Relaxed structures: Pa-3 PdAs2(100) on R-3m NaLuS2(10-14)

4 cells of PdAs2(100) on 5 of NaLuS2(10-14), with [011] along [3-2-1-1]; the film is strained by +4.1% and +1.7% in the plane and −1.5% along its normal. The learned potential PET-MAD placed the film on the substrate, for up to three pairs of terminations. DFT then relaxed up to 6 Å on each side of the interface, with the rest of the substrate held and the rest of the film rigid, and the same atoms of each slab alone.

The interface (64 As, 35 Lu, 35 Na, 32 Pd and 70 S atoms), relaxed in r2SCAN+rVV10:
236
Lattice="3.8648 7.9165 0 -15.4593 7.9165 0 0 0 43.2" pbc="T T F"
S -9.658 6.633 7.292
S -5.793 6.633 7.292
S -1.929 6.633 7.292
S 1.936 6.633 7.292
S -9.658 14.549 7.292
Na -7.725 4.527 7.409
Na -3.861 4.527 7.409
Na 0.004 4.527 7.409
Na -11.59 12.443 7.409
Na -7.726 12.443 7.409
S -1.93 2.329 7.52
S -13.525 10.246 7.52
S -9.66 10.246 7.52
S -5.795 10.246 7.52
S -1.93 10.246 7.52
Lu 0.002 0.44 7.62
Lu -11.592 8.357 7.62
Lu -7.728 8.357 7.62
Lu -3.863 8.357 7.62
Lu 0.002 8.357 7.62
S 0.001 0.579 10.19
Lu -1.932 2.466 10.193
Na -9.662 6.378 10.174
Na -5.797 6.378 10.174
Na -1.932 6.378 10.174
Na 1.932 6.378 10.174
S -11.593 8.496 10.19
S -7.728 8.496 10.19
S -3.863 8.496 10.19
S 0.001 8.496 10.19
Lu -13.526 10.383 10.193
Lu -9.661 10.383 10.193
Lu -5.797 10.383 10.193
Lu -1.932 10.383 10.193
Na -9.662 14.295 10.174
S -7.729 4.301 10.29
S -3.864 4.301 10.29
S 0.001 4.301 10.29
S -11.594 12.217 10.29
S -7.729 12.217 10.29
S -1.932 2.478 12.888
S -13.527 10.394 12.888
S -9.662 10.394 12.888
S -5.797 10.394 12.888
S -1.932 10.394 12.888
Na 0 0.369 12.976
Lu -7.73 4.328 12.976
Lu -3.865 4.328 12.976
Lu 0 4.328 12.976
Na -11.595 8.286 12.976
Na -7.73 8.286 12.976
Na -3.865 8.286 12.976
Na 0 8.286 12.976
Lu -11.594 12.244 12.976
Lu -7.73 12.244 12.976
S -9.662 6.177 13.064
S -5.797 6.177 13.064
S -1.932 6.177 13.064
S 1.932 6.177 13.064
S -9.662 14.094 13.064
Na -1.932 2.256 15.741
S -7.73 4.365 15.652
S -3.865 4.365 15.652
S 0 4.365 15.652
Lu -9.662 6.214 15.741
Lu -5.797 6.214 15.741
Lu -1.932 6.214 15.741
Lu 1.932 6.214 15.741
Na -13.527 10.173 15.741
Na -9.662 10.173 15.741
Na -5.797 10.173 15.741
Na -1.932 10.173 15.741
S -11.594 12.281 15.652
S -7.73 12.281 15.652
Lu -9.662 14.131 15.741
S 0 0.148 15.829
S -11.595 8.064 15.829
S -7.73 8.064 15.829
S -3.865 8.064 15.829
S 0 8.064 15.829
S -9.662 6.252 18.417
S -5.797 6.252 18.417
S -1.932 6.252 18.417
S 1.932 6.251 18.417
S -9.662 14.168 18.417
Lu 0 0.185 18.505
Na -7.73 4.143 18.505
Na -3.865 4.143 18.505
Na 0 4.143 18.505
Lu -11.595 8.101 18.505
Lu -7.73 8.101 18.505
Lu -3.865 8.101 18.505
Lu 0 8.101 18.505
Na -11.594 12.059 18.505
Na -7.73 12.059 18.505
S -1.932 2.034 18.593
S -13.527 9.951 18.593
S -9.662 9.951 18.593
S -5.797 9.951 18.593
S -1.932 9.951 18.593
S 0.003 0.204 21.175
Na -9.661 6.011 21.245
Na -5.8 6.015 21.243
S -11.587 8.125 21.188
S -7.733 8.132 21.177
S -3.865 8.143 21.174
S -0.003 8.136 21.172
Lu -13.542 9.97 21.247
Na -9.648 13.957 21.233
Lu -1.933 2.052 21.261
S -3.863 3.916 21.342
S -0.007 3.912 21.269
Na -1.937 6.037 21.285
Na 1.924 6.036 21.27
Lu -9.663 9.977 21.276
Lu -5.786 9.975 21.292
Lu -1.919 9.977 21.27
S -11.576 11.838 21.308
S -7.728 11.835 21.433
S -3.871 11.819 21.435
S -1.925 2.149 23.903
Lu -0.041 4.056 23.887
S -13.584 10.033 23.857
S -9.699 10.04 23.93
S -1.846 10.027 23.932
Lu -11.711 11.877 23.915
Lu -3.826 4.028 23.968
S -5.813 5.755 24.021
Na -7.732 7.877 23.994
Na -3.834 7.878 24.026
S -5.775 9.982 23.977
S -1.954 5.808 24.121
S 1.936 5.783 24.087
Na 0.027 7.867 24.1
Na 3.798 7.936 24.13
Na -11.586 8.008 24.144
Lu -7.72 11.741 24.091
Lu -3.769 11.796 24.101
S -9.628 5.697 24.17
S -9.594 13.738 24.225
As -9.977 5.438 26.565
Pd -6.056 5.665 26.597
As -9.432 13.652 26.599
As -11.808 11.329 26.735
As 0.292 3.745 26.783
As -2.286 1.368 27.03
As -7.527 7.662 27.043
Pd -9.931 7.859 27.047
Pd -4.183 9.78 26.987
Pd -7.932 11.758 27.048
As -4.301 7.287 27.128
As -1.797 9.572 27.076
Pd -0.24 7.679 27.196
Pd -11.746 13.729 27.283
Pd -2.133 3.815 27.359
As -7.911 4.312 27.398
Pd -13.656 9.811 27.354
As -4.588 3.854 27.495
As -0.111 0.366 27.634
As -12.254 7.8 27.591
As -9.801 10.289 27.644
As 1.294 5.791 27.675
As -2.11 6.256 27.717
As -6.497 9.818 27.653
As -0.519 3.504 29.414
As -12.649 10.946 29.434
As -6.855 12.941 29.357
As -10.256 13.349 29.417
As -4.811 7.159 29.535
As -8.143 7.403 29.456
As 0.956 9.086 29.471
As -2.332 9.426 29.506
Pd -8.27 4.963 29.999
Pd -12.18 6.975 30.024
Pd -0.518 1.017 30.09
Pd -4.407 3.132 30.071
Pd 1.353 5.052 30.069
Pd -2.413 6.973 30.127
Pd -6.345 9.064 30.101
Pd -10.214 10.873 30.072
As -2.388 4.522 30.645
As -5.813 5.124 30.573
As 0.022 7.091 30.622
As -10.131 8.399 30.586
As -13.537 9.018 30.648
As -4.311 10.45 30.616
As -7.753 11.067 30.641
As -12.055 14.366 30.655
As -1.434 1.527 32.378
As 0.961 4.098 32.377
As -9.163 5.486 32.378
As -3.366 7.465 32.378
As -6.769 8.056 32.377
As -0.971 10.036 32.377
As -11.096 11.423 32.378
As -8.701 13.994 32.377
Pd -1.487 3.953 32.953
Pd -5.4 6.064 32.95
Pd -9.217 7.912 32.953
Pd 0.397 8.044 32.95
Pd -3.42 9.891 32.953
Pd -13.13 10.023 32.95
Pd -7.332 12.002 32.95
Pd -11.149 13.849 32.953
As -3.896 4.14 33.52
As -7.205 4.43 33.521
As 1.901 6.119 33.52
As -1.408 6.409 33.521
As -11.626 8.098 33.52
As -14.935 8.388 33.521
As -5.829 10.078 33.52
As -9.137 10.368 33.521
As -1.451 3.14 35.442
As -5.851 6.722 35.432
As -9.18 7.098 35.442
As -0.054 8.701 35.432
As -3.383 9.077 35.442
As -13.58 10.68 35.432
As -7.783 12.66 35.432
As -11.113 13.036 35.442
Pd 0.373 4.617 35.934
Pd -3.516 6.671 35.921
Pd -7.356 8.576 35.934
Pd 2.281 8.65 35.921
Pd -11.246 10.629 35.921
Pd -1.559 10.555 35.934
Pd -5.449 12.608 35.921
Pd -9.289 14.513 35.934
As -3.597 4.209 35.965
As -6.92 4.574 35.968
As 2.2 6.189 35.965
As -1.122 6.553 35.968
As -11.327 8.168 35.965
As -14.649 8.532 35.968
As -5.529 10.147 35.965
As -8.852 10.511 35.968

The strained slab of Pa-3 PdAs2(100) alone (64 As and 32 Pd atoms), relaxed in r2SCAN+rVV10:
96
Lattice="3.8648 7.9165 0 -15.4593 7.9165 0 0 0 22.4" pbc="T T F"
As -0.122 3.617 6.703
As -4.525 7.22 6.688
As -7.852 7.575 6.704
As 1.273 9.201 6.689
As -2.052 9.553 6.704
As -12.255 11.178 6.688
As -6.457 13.158 6.688
As -9.782 13.511 6.704
Pd -2.512 3.736 6.811
Pd -6.349 5.648 6.82
Pd -0.549 7.627 6.82
Pd -10.242 7.693 6.811
Pd -14.079 9.606 6.821
Pd -4.442 9.672 6.811
Pd -8.279 11.584 6.82
Pd -12.172 13.63 6.811
As -4.845 3.777 7.294
As 0.954 5.755 7.294
As -2.38 6.15 7.265
As -12.575 7.735 7.294
As 3.416 8.127 7.266
As -6.776 9.713 7.293
As -10.11 10.107 7.265
As -4.313 12.086 7.266
As -0.442 3.457 9.165
As -4.863 7.117 9.157
As -8.171 7.415 9.165
As 0.934 9.096 9.157
As -2.373 9.395 9.165
As -12.593 11.075 9.157
As -6.796 13.054 9.157
As -10.103 13.352 9.165
Pd -0.524 0.996 9.753
Pd -4.433 3.109 9.76
Pd -8.254 4.955 9.753
Pd 1.364 5.087 9.76
Pd -2.456 6.934 9.753
Pd -12.163 7.067 9.76
Pd -6.366 9.046 9.76
Pd -10.186 10.892 9.753
As -2.392 4.497 10.296
As -5.81 5.112 10.297
As -0.012 7.091 10.297
As -10.123 8.454 10.296
As -13.54 9.07 10.297
As -4.325 10.434 10.296
As -7.742 11.049 10.297
As -12.055 14.391 10.296
As -1.433 1.541 12.068
As 0.962 4.112 12.066
As -9.162 5.499 12.068
As -3.365 7.478 12.068
As -6.768 8.07 12.066
As -0.97 10.049 12.066
As -11.095 11.437 12.068
As -8.7 14.008 12.066
Pd -1.486 3.967 12.643
Pd -5.399 6.078 12.64
Pd -9.216 7.925 12.643
Pd 0.398 8.057 12.64
Pd -3.419 9.904 12.643
Pd -13.129 10.036 12.64
Pd -7.331 12.015 12.64
Pd -11.148 13.863 12.643
As -3.895 4.154 13.209
As -7.204 4.444 13.211
As 1.902 6.133 13.209
As -1.407 6.423 13.211
As -11.625 8.112 13.209
As -14.934 8.402 13.211
As -5.828 10.091 13.209
As -9.136 10.381 13.211
As -1.45 3.154 15.131
As -5.85 6.736 15.122
As -9.179 7.112 15.131
As -0.052 8.715 15.122
As -3.382 9.091 15.131
As -13.579 10.694 15.122
As -7.782 12.673 15.122
As -11.112 13.049 15.131
Pd 0.374 4.631 15.624
Pd -3.515 6.684 15.611
Pd -7.355 8.589 15.624
Pd 2.282 8.664 15.611
Pd -11.245 10.643 15.611
Pd -1.558 10.569 15.624
Pd -5.448 12.622 15.611
Pd -9.288 14.527 15.624
As -3.596 4.223 15.654
As -6.919 4.588 15.658
As 2.201 6.202 15.654
As -1.121 6.567 15.658
As -11.326 8.181 15.654
As -14.648 8.546 15.658
As -5.529 10.161 15.654
As -8.851 10.525 15.658
